Relaxed structures: amorphous SiO2/HfO2 with an oxide layer of 75% Mg and 25% Te

Each slab has the added oxide between SiO2 below and HfO2 above. Learned potentials melted, quenched and relaxed it. DFT then relaxed only its middle, for up to 12 steps.

A slab (Hf24Mg6O106Si24Te2), relaxed in r2SCAN:
162
Lattice="10.5 0 0 0 10.5 0 0 0 29" pbc="T T F"
O 5.556 5.339 5.479
O 2.915 6.08 5.506
O 3.831 10.454 5.518
O 4.749 7.971 5.6
O 6.627 9.704 5.622
O 1.243 9.675 5.753
O 7.293 3.114 6.031
Si 4.431 6.442 5.984
O 9.223 9.119 6.021
O 1.045 4.351 6.14
O 0.517 7.113 6.138
Si 5.069 9.499 6.058
Si 2.395 0.167 6.316
O 1.891 1.73 6.371
O 9.864 2.401 6.442
Si 1.555 5.878 6.395
Si 6.113 4.17 6.477
Si 0.204 8.68 6.53
Si 7.862 9.688 6.699
Si 0.844 2.901 6.876
O 4.822 3.277 6.95
Si 8.362 2.306 7.008
O 8.015 0.734 7.188
O 4.457 6.346 7.598
O 5.171 9.845 7.657
O 6.718 4.893 7.816
O 2.683 10.059 7.803
O 7.599 8.615 7.914
O 1.917 5.953 7.976
O 0.293 8.938 8.137
Si 4.509 2.993 8.529
O 8.348 3.036 8.479
O 0.941 3.118 8.489
Si 4.021 10.445 8.639
O 3.85 1.557 8.728
Si 3.371 5.82 8.661
Si 7.117 3.914 9.06
O 3.652 4.265 9.079
O 10.493 0.72 9.3
O 5.919 2.858 9.377
Si 7.564 8.967 9.54
Si 0.051 9.609 9.568
Si 0.712 2.094 9.754
O 3.367 6.71 9.978
O 6.742 10.243 9.995
O 6.973 7.56 10.121
O 9.122 9.089 10.096
O 3.862 9.763 10.088
O 7.3 4.9 10.345
O 2.063 1.645 10.487
O 1.264 9.227 10.607
O 10.23 2.881 10.807
Mg 6.235 1.329 10.915
Si 6.833 6.302 11.078
Si 2.753 9.401 11.222
Si 3.744 6.612 11.545
O 4.554 1.844 11.649
O 5.312 6.228 11.646
Si 3.004 1.706 11.832
O 7.713 2.224 11.828
O 3.318 8.115 12.068
O 2.88 5.506 12.295
O 2.786 0.085 12.383
O 7.761 6.524 12.4
Te 9.385 2.501 12.457
O 9.977 0.665 12.637
O 2.249 2.931 12.581
O 9.214 8.585 13.288
Si 2.677 4.3 13.374
Si 7.913 7.625 13.572
O 6.665 8.656 13.807
Si 9.518 10.096 13.819
O 4.069 4.067 14.176
O 1.394 4.65 14.288
Mg 3.789 10.205 14.33
O 8.154 0.223 14.451
O 3.072 1.473 14.618
O 0.229 9.996 14.883
O 8.017 6.809 14.963
Si 6.861 9.822 14.984
O 5.521 0.163 15.057
Te 7.201 4.474 15.253
O 8.774 3.525 15.449
Mg 1.481 0.91 15.54
Hf 4.217 2.655 15.587
O 6.208 3.04 15.933
O 2.438 6.926 15.893
O 2.658 9.755 15.888
O 10.343 6.804 16.073
Hf 1.145 8.42 16.147
Hf 1.288 5.282 16.178
O 7.477 9.1 16.344
O 2.683 3.639 16.44
Hf 8.486 7.328 16.873
O 7.581 5.272 17.031
O 1.618 1.152 17.417
O 10.379 4.569 17.443
O 9.848 8.856 17.445
O 9.489 1.602 17.575
O 4.768 5.247 17.643
O 4.319 1.794 17.669
Hf 8.817 3.417 17.749
Mg 3.532 7 17.746
O 4.536 8.78 17.693
Mg 8.604 10.398 17.83
O 1.938 8.435 18.017
Hf 3.109 10.342 18.026
O 2.159 5.594 18.221
Hf 3.21 3.882 18.355
O 7.157 7.253 18.556
O 6.9 0.081 18.741
O 7.016 3.358 18.793
Hf 6.079 5.373 19.028
Hf 0.547 1.59 19.12
Hf 5.838 8.775 19.13
Hf 5.779 1.729 19.158
Mg 0.509 5.057 19.319
Hf 0.392 8.748 19.278
O 1.759 3.175 19.399
O 9.684 3.346 19.61
O 4.758 6.945 19.641
O 10.053 6.948 19.585
O 1.793 10.423 19.556
O 9.704 10.393 19.628
O 4.524 10.495 19.644
O 4.681 3.527 19.704
O 0.52 1.686 21.293
O 5.77 1.686 21.291
O 0.521 5.186 21.295
O 5.771 5.187 21.293
O 0.524 8.681 21.298
O 5.771 8.683 21.294
O 3.243 1.694 21.487
O 8.492 1.685 21.485
O 3.242 5.196 21.489
O 8.493 5.189 21.489
O 3.243 8.691 21.488
O 8.495 8.685 21.488
Hf 4.358 3.444 21.775
Hf 9.608 3.437 21.776
Hf 4.361 6.943 21.777
Hf 9.612 6.937 21.78
Hf 4.358 10.442 21.775
Hf 9.609 10.436 21.776
Hf 1.773 1.692 22.877
Hf 7.02 1.685 22.876
Hf 1.772 5.192 22.881
Hf 7.023 5.186 22.878
Hf 1.775 8.69 22.882
Hf 7.024 8.685 22.878
O 5.727 3.44 23.249
O 5.725 10.44 23.25
O 0.477 3.442 23.251
O 2.919 3.443 23.301
O 8.168 3.434 23.299
O 0.481 6.937 23.256
O 2.924 6.944 23.308
O 5.731 6.938 23.251
O 8.173 6.938 23.306
O 0.477 10.442 23.25
O 2.919 10.443 23.3
O 8.168 10.436 23.3

A slab (Hf24Mg6O106Si24Te2), relaxed in r2SCAN:
162
Lattice="10.5 0 0 0 10.5 0 0 0 28" pbc="T T F"
O 7.792 6.409 5.009
O 9.318 0.576 5.123
O 5.131 6.697 5.117
O 0.735 9.336 5.147
O 4.4 3.028 5.199
O 6.5 4.325 5.162
O 9.634 3.344 5.293
O 7.236 1.981 5.448
O 1.735 3.892 5.384
O 2.828 7.731 5.406
O 10.344 5.91 5.5
Si 6.416 5.857 5.584
Si 8.843 1.992 5.783
Si 5.953 2.95 5.764
O 9.013 8.357 5.763
Si 0.259 4.372 5.904
Si 9.833 9.723 5.859
Si 9.035 6.769 5.965
Si 2.049 9.017 6.004
Si 3.193 3.701 6.113
O 2.794 10.474 6.112
Si 3.943 6.858 6.22
O 3.531 5.275 6.594
O 3.059 2.506 7.235
O 6.294 5.914 7.213
O 9.304 1.963 7.352
O 5.747 2.725 7.353
Si 2.815 0.906 7.464
O 0.318 4.396 7.531
O 8.743 6.346 7.537
O 4.352 7.884 7.456
O 1.593 8.544 7.487
O 9.842 10.011 7.459
Si 10.226 0.905 8.186
O 1.346 0.961 8.155
O 3.918 0.04 8.35
Si 7.461 5.685 8.315
O 7.516 4.09 8.632
Si 4.091 8.948 8.692
Si 6.205 3.106 8.853
Si 1.025 4.893 8.999
O 0.928 6.519 9
Si 1.371 8.06 9.023
O 5.029 4.05 9.425
O 7.081 6.589 9.587
O 2.837 8.442 9.617
O 5.451 8.809 9.567
O 9.6 0.681 9.68
O 6.513 1.857 9.744
O 2.57 4.714 9.667
O 0.256 8.819 9.943
O 0.083 4.048 9.973
Si 5.856 7.409 10.24
Si 4.055 4.881 10.373
O 4.575 6.449 10.373
Mg 8.005 1.431 10.698
Si 10.119 10.03 10.792
Si 9.845 4.063 11.439
O 8.896 5.313 11.504
O 8.616 9.654 11.493
O 9.081 2.617 11.666
O 6.591 7.788 11.659
O 0.539 0.298 11.796
O 4.417 4.43 11.912
Mg 7.524 6.102 12.352
Si 7.578 8.838 12.504
O 0.473 3.958 12.597
Mg 0.092 1.931 12.762
O 6.605 9.925 13.188
O 3.999 9.293 13.279
Si 4.83 4.702 13.5
O 8.18 7.732 13.528
Te 1.915 9.235 13.65
O 6.328 5.479 13.774
O 3.858 6.005 13.816
O 1.476 7.295 13.802
Si 5.307 9.559 14.173
O 4.651 3.413 14.385
O 0.354 10.311 14.448
Mg 0.13 4.348 14.467
O 0.08 2.36 14.662
O 5.823 8.303 15.136
Te 2.673 6.511 15.169
O 5.116 0.204 15.32
O 1.874 4.796 15.315
O 8.972 5.381 15.348
Hf 7.369 6.687 15.269
O 2.47 9.087 15.422
Si 0.597 1.082 15.475
Mg 3.967 1.967 15.495
O 2.155 1.094 15.934
O 10.208 0.815 16.839
O 7.664 8.275 16.934
O 6.901 5.831 16.966
Hf 5.669 9.455 17.046
O 3.738 3.056 17.181
O 7.471 3.317 17.246
O 3.816 5.588 17.201
O 0.476 5.912 17.196
O 0.265 3.387 17.252
Hf 9.084 4.604 17.309
O 3.93 8.306 17.257
O 0.378 8.793 17.394
Hf 2.361 9.678 17.404
O 7.134 0.307 17.59
Mg 5.507 4.403 17.61
Hf 2.053 4.55 17.555
Hf 9.04 9.759 17.681
O 4.257 0.251 17.824
O 1.891 0.723 18.694
Hf 0.251 1.933 18.705
Hf 7.453 2.003 18.721
Hf 7.23 7.016 18.746
Hf 0.391 7.197 18.715
Hf 3.674 1.894 18.773
O 9.001 5.98 18.758
Hf 3.892 6.953 18.77
O 5.772 8.516 19.03
O 9.149 0.701 19.091
O 2.104 5.933 19.068
O 5.601 5.869 19.129
O 5.576 2.834 19.151
O 2.042 3.219 19.199
O 9.1 3.255 19.208
O 2.18 8.466 19.159
O 9.046 8.462 19.223
O 0.349 2.055 20.867
O 3.846 2.057 20.867
O 7.347 2.057 20.869
O 0.349 7.307 20.859
O 3.849 7.308 20.859
O 7.35 7.308 20.861
O 0.349 4.582 21.057
O 3.846 4.582 21.054
O 7.347 4.584 21.057
O 0.348 9.834 21.057
O 3.854 9.835 21.056
O 7.352 9.837 21.053
Hf 2.097 3.465 21.349
Hf 5.596 3.468 21.346
Hf 9.097 3.468 21.348
Hf 2.101 8.72 21.34
Hf 5.602 8.72 21.34
Hf 9.099 8.719 21.342
Hf 3.851 0.803 22.45
Hf 0.35 6.055 22.444
Hf 3.848 6.056 22.442
Hf 7.349 6.056 22.444
Hf 0.349 0.802 22.451
Hf 7.351 0.803 22.45
O 2.096 2.096 22.825
O 5.594 2.1 22.823
O 9.101 2.098 22.823
O 2.097 7.348 22.812
O 9.101 7.349 22.816
O 5.599 7.351 22.814
O 2.099 4.906 22.874
O 5.596 4.91 22.868
O 9.098 4.908 22.872
O 2.102 10.153 22.87
O 5.604 10.156 22.872
O 9.097 10.155 22.875

A slab (Hf24Mg6O106Si24Te2), relaxed in r2SCAN:
162
Lattice="10.5 0 0 0 10.5 0 0 0 29" pbc="T T F"
O 3.676 7.601 5.466
O 3.082 10.198 5.6
O 5.307 5.463 5.681
O 2.122 2.226 5.763
O 2.661 4.949 5.756
O 0.123 4.007 5.958
O 5.762 9.239 5.973
Si 3.829 6.07 6.063
Si 4.127 9.036 6.145
O 0.396 0.261 6.191
O 7.866 4.524 6.215
O 7.292 7.121 6.206
Si 1.979 0.696 6.338
O 8.884 2.026 6.316
Si 1.704 3.715 6.319
O 8.358 9.813 6.27
Si 9.169 3.607 6.64
Si 6.698 5.622 6.562
Si 7.172 8.71 6.639
Si 9.377 0.523 6.768
O 3.804 6.419 7.646
O 4.008 9.13 7.762
O 2.336 0.606 7.933
O 1.901 3.538 7.922
O 6.119 5.39 8.114
O 9.402 3.874 8.225
O 7.287 8.563 8.273
O 9.405 0.626 8.395
O 8.967 6.445 8.509
Si 4.685 5.792 8.837
Si 3.455 10.267 8.757
Si 9.754 5.168 9.13
O 0.86 5.498 9.182
Si 8.414 7.812 9.183
O 4.608 0.813 9.28
Si 1.988 4.304 9.326
O 3.563 4.729 9.489
O 9.636 8.876 9.595
Si 9.78 0.022 9.839
O 2.834 9.474 10.02
O 5.062 6.611 10.179
O 0.604 0.772 10.462
O 1.347 3.358 10.473
O 7.643 7.463 10.553
O 9.252 4.988 10.67
Si 4.57 1.14 10.846
O 8.635 0.404 10.929
O 5.757 2.215 10.981
O 3.117 1.743 11.119
Si 1.522 1.922 11.243
Si 3.213 9.354 11.616
Si 4.657 6.701 11.745
O 4.626 10.248 11.714
O 3.505 7.78 11.94
Si 7.461 7.646 12.121
O 7.378 3.972 12.153
Si 8.697 4.918 12.169
Si 6.463 2.647 12.358
Si 8.283 0.203 12.486
O 4.294 5.324 12.503
O 5.951 7.277 12.593
O 7.799 9.13 12.631
O 2.057 9.822 12.551
O 1.245 2.071 12.823
O 8.402 6.461 12.787
O 7.169 1.297 12.881
O 9.724 4.352 13.26
O 5.258 2.978 13.361
O 9.419 0.393 13.588
Mg 0.624 9.973 13.689
Si 4.59 4.373 13.813
O 0.045 8.221 14.497
O 3.183 4.08 14.565
Hf 2.032 2.23 14.665
O 3.701 1.207 14.794
Si 9.466 3.997 14.841
O 5.708 5.053 14.763
Mg 9.011 7.033 14.931
Mg 5.498 6.947 15.009
O 8.325 2.818 15.07
O 7.3 7.888 15.226
O 0.892 0.631 15.308
O 0.303 3.256 15.362
Te 6.695 9.694 15.371
O 4.952 8.759 15.491
O 8.744 5.226 15.598
Hf 9.524 1.245 15.685
O 1.178 6.142 15.854
Mg 6.926 4.107 16.041
Te 1.194 7.968 15.995
O 8.363 10.229 16.237
Mg 2.794 5.091 16.26
O 4.093 6.579 16.438
Hf 4.308 1.212 16.636
O 5.896 2.538 16.88
O 2.749 2.561 16.874
O 10.152 8.057 17.133
O 5.901 10.293 17.161
O 3.244 10.075 17.273
Hf 4.391 8.213 17.47
O 9.656 1.897 17.567
O 6.496 4.754 17.998
O 2.506 4.813 18.192
O 6.325 7.986 18.19
O 2.504 7.992 18.338
O 4.329 1.508 18.804
Hf 6.129 2.869 18.83
Hf 2.643 2.882 18.855
O 1.408 1.233 19.145
Hf 9.777 7.968 19.088
Hf 6.44 9.988 19.122
Hf 2.54 10.065 19.147
O 7.426 1.249 19.181
Hf 6.417 6.24 19.246
O 8.415 6.485 19.271
Hf 9.646 1.886 19.435
Mg 9.725 4.997 19.393
Hf 2.557 6.281 19.436
O 4.489 6.72 19.408
O 0.547 6.483 19.47
O 0.645 3.542 19.694
O 8.267 3.543 19.685
O 8.138 9.14 19.734
O 4.497 9.388 19.665
O 4.472 3.77 19.759
O 0.797 9.191 19.773
O 2.715 5.213 21.345
O 6.217 5.216 21.346
O 9.707 5.214 21.348
O 2.713 10.461 21.34
O 6.213 10.464 21.335
O 9.704 10.463 21.337
O 2.718 2.684 21.534
O 6.214 2.687 21.539
O 9.713 2.688 21.536
O 2.716 7.934 21.536
O 6.219 7.934 21.539
O 9.715 7.934 21.536
Hf 0.966 3.801 21.825
Hf 4.466 3.801 21.827
Hf 7.964 3.804 21.83
Hf 0.965 9.049 21.822
Hf 4.468 9.048 21.82
Hf 7.966 9.05 21.82
Hf 2.715 1.212 22.923
Hf 6.214 1.21 22.923
Hf 9.712 1.213 22.922
Hf 2.717 6.464 22.928
Hf 6.218 6.463 22.933
Hf 9.715 6.464 22.932
O 0.966 2.357 23.346
O 0.967 5.167 23.3
O 4.466 5.166 23.302
O 7.963 5.167 23.31
O 0.958 10.417 23.293
O 4.468 10.414 23.293
O 7.961 10.417 23.294
O 4.463 2.356 23.352
O 7.964 2.359 23.353
O 0.966 7.61 23.351
O 4.467 7.609 23.351
O 7.968 7.612 23.355

A slab (Hf24Mg6O106Si24Te2), relaxed in r2SCAN:
162
Lattice="10.5 0 0 0 10.5 0 0 0 29" pbc="T T F"
O 2.317 4.683 5.435
O 4.77 3.497 5.628
O 10.159 4.002 5.597
O 4.715 6.122 5.706
O 7.372 3.883 5.987
Si 3.841 4.795 6.027
O 1.594 2.268 6.209
Si 1.159 3.825 6.224
O 6.919 7.622 6.239
O 6.469 1.469 6.461
Si 6.066 3.047 6.511
Si 8.874 3.632 6.549
O 2.811 0.039 6.581
O 8.157 9.908 6.582
Si 5.41 7.195 6.716
O 8.982 2.022 6.842
O 4.389 8.449 6.784
O 9.612 7.793 6.996
Si 7.846 0.887 7.138
Si 8.081 8.376 7.123
Si 2.26 1.358 7.358
Si 3.17 9.232 7.474
O 3.602 4.779 7.627
O 1.856 8.238 7.641
O 1.033 4.197 7.81
O 8.996 4.578 7.872
O 5.712 3.369 8.083
Si 0.318 7.854 8.117
O 3.384 2.216 8.17
O 5.585 6.609 8.231
O 1.217 0.791 8.46
Si 4.162 3.597 8.569
O 7.768 0.681 8.724
Si 10.361 4.846 8.724
O 7.567 8.204 8.682
O 0.245 6.421 8.89
O 3.718 9.927 8.851
O 10.392 9.069 9.093
Si 6.625 7.044 9.388
Si 0.575 10.422 9.602
O 5.58 0.849 10
O 7.057 5.604 10.012
Si 7.098 1.298 10.08
O 4.018 4.042 10.055
Si 4.133 0.201 10.226
O 10.338 4.14 10.216
O 10.035 0.937 10.26
O 7.259 2.903 10.318
O 6.079 7.889 10.625
O 1.568 9.904 10.769
O 3.289 1.383 10.98
Si 7.039 4.353 11.069
O 7.804 0.596 11.413
O 4.214 9.572 11.377
Mg 4.149 5.074 11.558
Si 9.372 0.853 11.712
Si 9.811 3.882 11.743
O 8.408 4.608 11.902
Si 5.255 8.447 11.872
O 4.173 7.188 12.124
O 5.849 4.329 12.17
O 9.616 2.336 12.33
Si 1.308 9.832 12.356
Si 3.225 1.619 12.595
O 2.457 5.62 12.585
O 10.195 10.205 12.573
O 2.548 3.096 12.837
O 1.692 8.316 12.785
O 0.247 4.456 12.926
Si 2.804 7.168 13.029
O 2.182 0.442 13.146
O 6.06 8.954 13.105
O 4.612 1.568 13.389
Si 1.762 4.371 13.456
Mg 5.864 3.222 13.932
O 9.296 7.111 14.023
Mg 5.809 0.076 14.151
O 7.051 1.561 14.547
O 7.679 4.241 14.634
O 3.213 7.165 14.56
Te 8.892 8.756 14.869
O 1.966 4.686 14.992
Hf 8.573 2.534 15.267
Hf 8.777 5.708 15.44
O 5.06 4.213 15.518
O 10.028 1.119 15.575
Mg 3.617 5.556 15.664
Mg 3.834 8.464 15.727
O 0.047 8.783 15.779
O 5.452 9.412 15.762
O 9.956 4.042 15.873
O 7.815 7.665 16.005
Te 0.906 0.996 16.864
O 4.825 6.729 16.861
O 10.157 6.34 16.959
O 2.616 9.185 17.033
O 7.728 2.703 17.099
O 2.396 3.085 17.086
O 7.629 5.563 17.132
Hf 6.024 4.246 17.206
Hf 0.948 4.494 17.245
O 2.203 6.241 17.208
O 7.78 9.928 17.203
Hf 6.168 8.448 17.378
Hf 0.931 7.97 17.476
Mg 6.568 1.03 17.607
O 5.23 2.437 17.835
O 0.056 2.314 17.941
O 0.183 10.148 18.031
O 5.319 10.208 18.233
Hf 3.486 2.909 18.721
O 4.733 4.708 18.665
Hf 8.806 6.204 18.709
Hf 3.638 6.381 18.725
O 10.042 4.591 18.806
Hf 8.839 9.648 18.821
Hf 3.545 9.682 18.814
Hf 8.811 2.932 18.869
O 10 7.908 18.902
O 4.783 7.991 18.999
O 7.516 8.001 19.108
O 2.63 1.031 19.155
O 7.897 1.053 19.265
O 7.525 4.45 19.306
O 2.259 4.549 19.258
O 2.2 7.992 19.257
O 3.485 2.767 20.911
O 8.736 2.764 20.914
O 3.481 6.274 20.909
O 8.733 6.263 20.913
O 3.487 9.765 20.907
O 8.739 9.758 20.915
O 0.96 2.767 21.103
O 6.213 2.765 21.108
O 0.957 6.267 21.102
O 6.208 6.265 21.105
O 0.962 9.766 21.102
O 6.213 9.765 21.107
Hf 2.078 1.016 21.392
Hf 7.328 1.014 21.4
Hf 2.074 4.519 21.393
Hf 7.325 4.517 21.399
Hf 2.077 8.017 21.391
Hf 7.326 8.015 21.398
Hf 4.741 2.764 22.495
Hf 9.993 2.764 22.495
Hf 4.738 6.266 22.493
Hf 9.991 6.265 22.495
Hf 4.741 9.764 22.492
Hf 9.995 9.762 22.494
O 0.642 1.014 22.915
O 3.449 1.018 22.864
O 5.889 1.014 22.921
O 8.702 1.017 22.87
O 0.639 4.516 22.918
O 3.445 4.521 22.864
O 5.886 4.516 22.921
O 8.699 4.517 22.869
O 0.641 8.015 22.918
O 3.448 8.021 22.864
O 5.889 8.013 22.92
O 8.699 8.014 22.871

A slab (Hf24Mg6O106Si24Te2), relaxed in r2SCAN:
162
Lattice="10.5 0 0 0 10.5 0 0 0 29" pbc="T T F"
O 1.498 8.148 5.391
O 4.139 8.991 5.521
O 9.318 9.075 5.493
O 3.448 6.298 5.811
O 6.758 9.815 5.76
Si 2.994 7.885 5.994
Si 0.307 8.926 6.182
O 0.81 10.486 6.285
Si 5.265 9.789 6.447
Si 8.231 9.89 6.419
O 5.073 0.924 6.621
O 8.931 0.849 6.811
O 4.364 3.748 6.852
O 0.397 2.699 7.063
Si 3.603 5.219 7.072
Si 0.012 1.104 7.174
Si 4.455 2.186 7.458
O 2.082 4.79 7.502
O 2.825 8.132 7.602
O 10.45 8.149 7.6
O 2.952 1.601 7.657
O 5.263 8.869 7.824
O 8.076 9.159 7.852
Si 1.056 3.74 8.172
O 4.382 6.175 8.18
O 8.307 6.559 8.271
Si 9.045 8.014 8.43
Si 4.171 7.804 8.46
O 0.596 0.721 8.672
O 5.297 2.321 8.857
Si 2.056 1.378 8.99
O 6.665 4.502 8.972
O 10.365 4.466 8.979
O 1.824 2.952 9.38
Si 7.591 5.726 9.489
Si 6.319 3.124 9.806
O 3.931 8.059 10.001
O 9.011 8.399 10.018
O 7.521 2.09 10.136
O 2.849 0.688 10.191
O 6.617 6.774 10.293
Si 10.016 4.284 10.553
O 8.607 5.123 10.616
O 9.86 2.697 10.901
Si 8.107 9.296 11.068
O 9.06 0.126 11.248
Si 8.639 1.71 11.248
O 5.738 3.592 11.227
O 6.621 9.815 11.204
O 0.596 4.879 11.533
Si 3.748 8.148 11.577
Si 3.147 0.671 11.804
Mg 2.414 5.046 11.943
Si 6.557 7.026 11.894
O 2.527 7.104 11.969
O 3.216 9.548 12.111
O 5.143 7.726 12.296
O 7.911 7.962 12.257
O 4.486 1.272 12.368
O 1.815 1.353 12.508
Si 5.558 4.328 12.653
O 6.609 5.617 12.678
O 8.187 2.071 12.777
O 4.061 4.826 12.793
Mg 5.848 0.024 12.953
Si 1.85 7.247 13.494
O 0.513 8.091 13.595
Mg 9.178 7.49 13.663
O 1.578 5.64 13.783
O 10.114 0.696 13.957
Si 1.225 1.139 14.004
O 5.946 3.454 13.989
Si 8.587 1.353 14.194
O 7.509 0.156 14.362
Te 0.205 4.409 14.394
O 3.08 7.635 14.443
O 9.313 5.757 14.617
O 1.962 10.357 14.626
O 5.121 9.659 14.692
O 1.401 2.429 14.972
Mg 4.705 6.62 15.181
O 6.596 7.128 15.162
Mg 0.109 9.438 15.185
O 8.659 2.397 15.427
O 8.859 8.426 15.36
Te 4.68 3.16 15.451
Hf 6.866 9.142 15.735
Hf 3.391 9.333 15.662
O 4.54 4.904 15.981
O 0.915 4.651 16.075
Hf 8.133 6.351 16.273
O 1.363 8.474 16.495
O 0.225 0.594 16.627
O 6.014 2.556 16.577
O 4.303 7.852 16.708
Mg 1.042 6.554 16.89
Hf 1.037 2.453 17.177
Hf 7.91 2.836 17.308
O 6.31 10.093 17.308
O 7.278 4.875 17.391
O 9.77 6.097 17.525
O 7.497 7.792 17.521
O 3.153 10.097 17.528
O 2.802 3.321 17.68
O 9.877 3.349 17.826
Hf 0.826 9.78 18.014
O 2.323 6.38 18.328
O 9.893 8.56 18.471
O 7.848 1.461 18.607
Hf 3.634 7.964 18.571
O 1.445 1.215 18.795
Si 8.442 8.007 18.841
Hf 3.089 4.702 19.09
O 4.857 6.503 19.123
Hf 6.467 0.198 19.188
Hf 9.818 4.953 19.219
O 4.903 1.415 19.346
Hf 6.458 5.341 19.341
Hf 3.245 0.487 19.417
O 1.975 9.069 19.546
O 8.3 6.567 19.614
O 4.938 4.043 19.718
O 8.143 3.991 19.715
O 1.206 4.207 19.722
O 4.707 9.306 19.706
O 7.834 9.174 19.755
O 3.037 5.201 21.389
O 6.519 5.204 21.391
O 10.037 5.205 21.386
O 3.021 10.449 21.386
O 6.54 10.451 21.391
O 10.036 10.456 21.391
O 3.03 2.672 21.572
O 6.525 2.678 21.578
O 10.031 2.682 21.588
O 3.034 7.924 21.58
O 6.537 7.928 21.588
O 10.036 7.928 21.578
Hf 1.284 3.795 21.869
Hf 4.776 3.798 21.873
Hf 8.278 3.793 21.871
Hf 1.284 9.046 21.871
Hf 4.783 9.039 21.87
Hf 8.287 9.047 21.877
Hf 3.028 1.209 22.967
Hf 6.528 1.212 22.969
Hf 10.032 1.21 22.975
Hf 3.033 6.458 22.973
Hf 6.532 6.457 22.975
Hf 10.036 6.462 22.969
O 1.285 5.168 23.341
O 8.281 5.168 23.337
O 1.28 10.418 23.347
O 4.778 10.418 23.333
O 8.285 10.419 23.349
O 1.285 2.36 23.398
O 4.775 2.358 23.398
O 8.274 2.359 23.397
O 4.778 5.166 23.352
O 1.283 7.61 23.399
O 4.782 7.608 23.4
O 8.288 7.608 23.401

A slab (Hf24Mg6O106Si24Te2), relaxed in r2SCAN:
162
Lattice="10.5 0 0 0 10.5 0 0 0 29" pbc="T T F"
O 9.98 6.447 5.355
O 8.835 9.25 5.376
O 1.002 4.284 5.701
O 8.344 1.584 5.782
Si 9.176 7.733 5.993
O 3.7 4.014 6.119
O 8.813 4.104 6.096
O 5.351 8.254 6.149
O 4.013 0.08 6.157
O 2.123 1.965 6.222
Si 10.143 5.045 6.195
O 7.734 7.048 6.186
Si 8.335 0.041 6.305
O 6.27 3.27 6.367
Si 2.203 3.553 6.527
Si 7.845 2.907 6.618
O 1.362 9.98 6.58
O 6.756 10.362 6.644
O 5.545 5.747 6.737
Si 2.582 0.539 6.809
Si 5.262 9.753 6.773
Si 5.084 4.227 6.935
Si 6.294 7.138 6.866
O 10.095 8.07 7.29
O 9.394 0.018 7.56
Si 0.196 9.522 7.646
O 10.331 5.324 7.798
O 1.98 3.914 8.115
O 7.871 2.614 8.233
O 2.798 0.661 8.408
O 6.611 7.559 8.414
O 4.989 9.603 8.36
O 4.756 4.007 8.504
Si 0.583 4.335 8.844
O 10.26 2.956 9.017
O 0.914 9.46 9.094
Si 5.827 8.603 9.377
Si 8.74 2.79 9.567
Si 2.131 10.395 9.706
Si 4.89 4.517 10.012
O 6.186 5.478 10.052
O 0.932 5.068 10.222
O 4.828 7.696 10.286
O 6.865 9.41 10.343
O 8.389 4.116 10.415
O 3.288 9.56 10.396
O 8.54 6.651 10.515
O 8.475 1.608 10.625
O 3.552 5.245 10.603
O 5.182 3.246 10.937
Si 7.557 5.411 10.878
O 1.584 0.685 11.024
O 2.424 2.958 10.966
Si 2.187 4.537 11.141
Te 10.176 7.371 11.244
O 9.361 9.083 11.256
Si 3.888 8.454 11.385
Si 7.787 9.296 11.694
Si 2.436 1.688 12
O 2.586 7.727 12.096
O 4.06 1.3 12.235
Si 8.141 1.688 12.226
Si 5.093 2.595 12.408
O 7.137 5.329 12.457
O 7.846 0.147 12.598
O 1.726 4.756 12.635
O 7.371 8.072 12.629
O 4.896 8.867 12.559
O 6.707 2.395 12.673
O 9.958 6.751 12.938
O 9.19 2.686 12.979
O 1.843 1.999 13.466
O 4.49 3.469 13.605
Mg 0.554 3.518 13.739
O 4.167 6.565 13.703
Hf 6.152 7.001 13.686
Si 2.803 7.596 13.757
Mg 3.195 4.903 13.864
Hf 7.921 4.129 14.043
Mg 4.556 9.886 14.154
O 1.725 6.643 14.5
O 2.916 8.975 14.494
O 9.714 4.731 14.718
O 7.021 5.71 15.024
O 9.094 8.314 14.96
Mg 3.325 2.366 15.132
O 7.394 2.743 15.248
Hf 10.213 6.697 15.161
O 5.781 8.356 15.197
O 4.589 0.849 15.329
O 2.339 4.123 15.416
O 9.275 0.413 15.755
O 4.198 6.537 16.544
Hf 8.07 8.753 16.56
Si 5.109 7.854 16.656
Hf 2.49 5.542 16.796
Te 0.184 0.189 16.942
Hf 7.901 1.835 16.853
O 0.898 6.723 16.904
O 8.94 6.818 16.98
O 6.937 10.421 16.961
O 3.287 2.078 17.143
Mg 7.474 5.492 17.108
Hf 4.787 0.634 17.27
O 4.256 9.048 17.344
O 6.518 7.608 17.439
O 6.11 2.159 17.74
O 8.3 3.675 17.723
O 9.939 1.674 17.823
O 9.752 9.258 17.779
O 2.737 4.5 18.374
O 6.365 5.257 18.715
Hf 10.138 7.115 18.768
O 3.484 0.333 18.958
Hf 3.006 2.666 19.039
O 10.342 5.195 18.975
Hf 9.941 3.343 19.284
Hf 6.55 3.45 19.304
Mg 6.505 7.062 19.448
Hf 3.209 8.903 19.395
O 1.433 7.917 19.509
O 1.169 2.392 19.747
O 8.417 7.411 19.712
O 4.7 7.737 19.794
O 8.237 2.46 19.876
O 4.8 2.628 19.853
O 3.027 3.719 21.448
O 10.029 3.72 21.445
O 6.532 3.723 21.451
O 3.042 8.973 21.456
O 6.538 8.974 21.461
O 10.033 8.969 21.457
O 3.033 1.196 21.646
O 10.034 1.195 21.639
O 3.033 6.449 21.643
O 10.034 6.448 21.644
O 6.534 1.2 21.652
O 6.533 6.45 21.65
Hf 1.282 2.314 21.93
Hf 4.782 2.314 21.937
Hf 8.285 2.315 21.933
Hf 1.284 7.565 21.938
Hf 4.785 7.566 21.942
Hf 8.285 7.568 21.943
Hf 3.03 4.979 23.03
Hf 6.532 4.98 23.035
Hf 10.031 4.978 23.028
Hf 3.035 10.231 23.037
Hf 6.535 10.232 23.042
Hf 10.036 10.233 23.035
O 1.28 3.689 23.398
O 4.781 3.689 23.404
O 8.282 3.69 23.402
O 1.287 8.94 23.407
O 4.785 8.942 23.412
O 8.285 8.941 23.415
O 1.282 0.882 23.461
O 4.782 0.882 23.466
O 8.288 0.883 23.463
O 1.282 6.129 23.459
O 4.779 6.128 23.465
O 8.284 6.13 23.463
